Relaxed structures: P42/mnm MgF2(100) on Pnma CaTiO3(001)

3 cells of MgF2(100) on 1 of CaTiO3(001), with [01-1] along [100]; the film is strained by +3.2% and −3.5% in the plane and +0.8% along its normal. The learned potential PET-MAD placed the film on the substrate, for up to three pairs of terminations. DFT then relaxed up to 6 Å on each side of the interface, with the rest of the substrate held and the rest of the film rigid, and the same atoms of each slab alone.

The strained slab of P42/mnm MgF2(100) alone (48 F and 24 Mg atoms), relaxed in r2SCAN+rVV10:
72
Lattice="5.4441 0 0 0 7.62 0 0 0 32" pbc="T T F"
F 2.331 1.679 6.917
F 0.517 4.219 6.917
F 4.146 6.759 6.917
Mg 2.722 0.041 7.839
Mg 0.907 2.581 7.839
Mg 4.537 5.121 7.839
F 0.943 0.695 8.671
F 4.572 3.235 8.671
F 2.758 5.775 8.671
F 3.71 0.725 9.355
F 1.895 3.265 9.355
F 0.08 5.805 9.355
Mg 5.388 0.001 10.197
Mg 3.574 2.541 10.197
Mg 1.759 5.081 10.197
F 5.231 1.801 11.068
F 3.417 4.341 11.068
F 1.602 6.881 11.068
F 2.507 1.8 11.661
F 0.693 4.34 11.661
F 4.322 6.88 11.661
Mg 2.67 0.004 12.535
Mg 0.855 2.544 12.535
Mg 4.484 5.084 12.535
F 1.034 0.756 13.417
F 4.664 3.296 13.417
F 2.849 5.836 13.417
F 3.757 0.756 13.963
F 1.942 3.296 13.963
F 0.127 5.836 13.963
Mg 5.393 0.004 14.845
Mg 3.578 2.544 14.845
Mg 1.763 5.084 14.845
F 5.213 1.792 15.728
F 3.399 4.332 15.728
F 1.584 6.872 15.728
F 2.492 1.794 16.276
F 0.678 4.334 16.276
F 4.307 6.875 16.276
Mg 2.67 0.004 17.157
Mg 0.855 2.544 17.157
Mg 4.484 5.084 17.157
F 1.034 0.756 18.038
F 4.664 3.296 18.038
F 2.849 5.836 18.038
F 3.757 0.756 18.584
F 1.942 3.296 18.584
F 0.127 5.836 18.584
Mg 5.393 0.004 19.467
Mg 3.578 2.544 19.467
Mg 1.763 5.084 19.467
F 5.229 1.8 20.341
F 3.415 4.34 20.341
F 1.6 6.88 20.341
F 2.513 1.805 20.933
F 0.698 4.345 20.933
F 4.327 6.885 20.933
Mg 2.67 0.003 21.798
Mg 0.855 2.543 21.798
Mg 4.484 5.083 21.798
F 0.991 0.727 22.648
F 4.62 3.267 22.648
F 2.806 5.807 22.648
F 3.665 0.698 23.33
F 1.851 3.238 23.33
F 0.036 5.778 23.33
Mg 5.443 0.042 24.162
Mg 3.629 2.582 24.162
Mg 1.814 5.122 24.162
F 5.045 1.675 25.1
F 3.23 4.215 25.1
F 1.415 6.755 25.1
